Relaxed surfaces of BeAlB (F-43m)

Miller indices refer to the conventional cell with roughly a = 4.9 Å. A slab's termination, or an adsorbate's site, needn't be the most stable one. Unless it was free, the lattice is the bulk crystal's, which may come from another functional.

A (111) slab (3 Al, 3 B and 3 Be atoms), relaxed in r2SCAN with the first 5 atoms held:
9
Lattice="3.5 0 0 -1.75 3.0311 0 0 0 21.0643" pbc="T T F"
Al 0 2.021 5.752
B 1.75 1.01 6.37
Be 0 0 7.124
Al 1.75 1.01 8.568
B 0 0 9.282
Be 0 2.021 10.005
Al 0 0 11.493
B 0 2.021 12.177
Be 1.75 1.01 12.661

A (111) slab (3 Al, 3 B and 3 Be atoms), relaxed in r2SCAN with the first 5 atoms held:
9
Lattice="3.5 0 0 -1.75 3.0311 0 0 0 21.0643" pbc="T T F"
Be 1.75 1.01 5.905
B 0 2.021 6.389
Al 0 0 7.074
Be 0 2.021 8.568
B 0 0 9.282
Al 1.75 1.01 9.95
Be 0 0 11.413
B 1.75 1.01 12.162
Al 0 2.021 12.778

A (111) slab with H added as an adsorbate (9 Al, 9 B, 9 Be and 1 H atoms), relaxed in r2SCAN with the first 15 atoms held:
28
Lattice="0 6.0621 0 -5.25 3.0311 0 0 0 21.0643" pbc="T T F"
Be -1.75 1.01 5.905
Be -3.5 4.041 5.905
Be 0 4.041 5.905
B -3.5 2.021 6.389
B 0 2.021 6.389
B -1.75 5.052 6.389
Al 0 0 7.074
Al -1.75 3.031 7.074
Al -3.5 6.062 7.074
Be -3.5 2.021 8.568
Be 0 2.021 8.568
Be -1.75 5.052 8.568
B 0 0 9.282
B -1.75 3.031 9.282
B -3.5 6.062 9.282
Al -3.487 4.034 10.019
Al 0 4.056 10.019
Al -1.763 7.065 10.019
Be 0 0.071 11.497
Be -1.689 2.996 11.498
Be -3.561 6.027 11.498
B -1.743 1.015 12.175
B -3.507 4.046 12.175
B 0 4.033 12.175
Al -3.5 2.021 12.799
Al -1.75 5.052 12.799
Al 0 2.021 13.15
H 0 2.021 14.741

A (111) slab (9 Al, 9 B and 9 Be atoms), relaxed in r2SCAN with the first 15 atoms held:
27
Lattice="0 6.0621 0 -5.25 3.0311 0 0 0 21.0643" pbc="T T F"
Be -1.75 1.01 5.905
Be -3.5 4.041 5.905
Be 0 4.041 5.905
B -3.5 2.021 6.389
B 0 2.021 6.389
B -1.75 5.052 6.389
Al 0 0 7.074
Al -1.75 3.031 7.074
Al -3.5 6.062 7.074
Be -3.5 2.021 8.568
Be 0 2.021 8.568
Be -1.75 5.052 8.568
B 0 0 9.282
B -1.75 3.031 9.282
B -3.5 6.062 9.282
Al -1.75 1.01 9.951
Al -3.5 4.041 9.951
Al 0 4.041 9.951
Be 0 0 11.414
Be -1.75 3.031 11.415
Be -3.5 6.062 11.415
B -1.75 1.01 12.161
B -3.5 4.041 12.161
B 0 4.042 12.161
Al -3.5 2.021 12.778
Al 0 2.021 12.779
Al -1.75 5.052 12.778
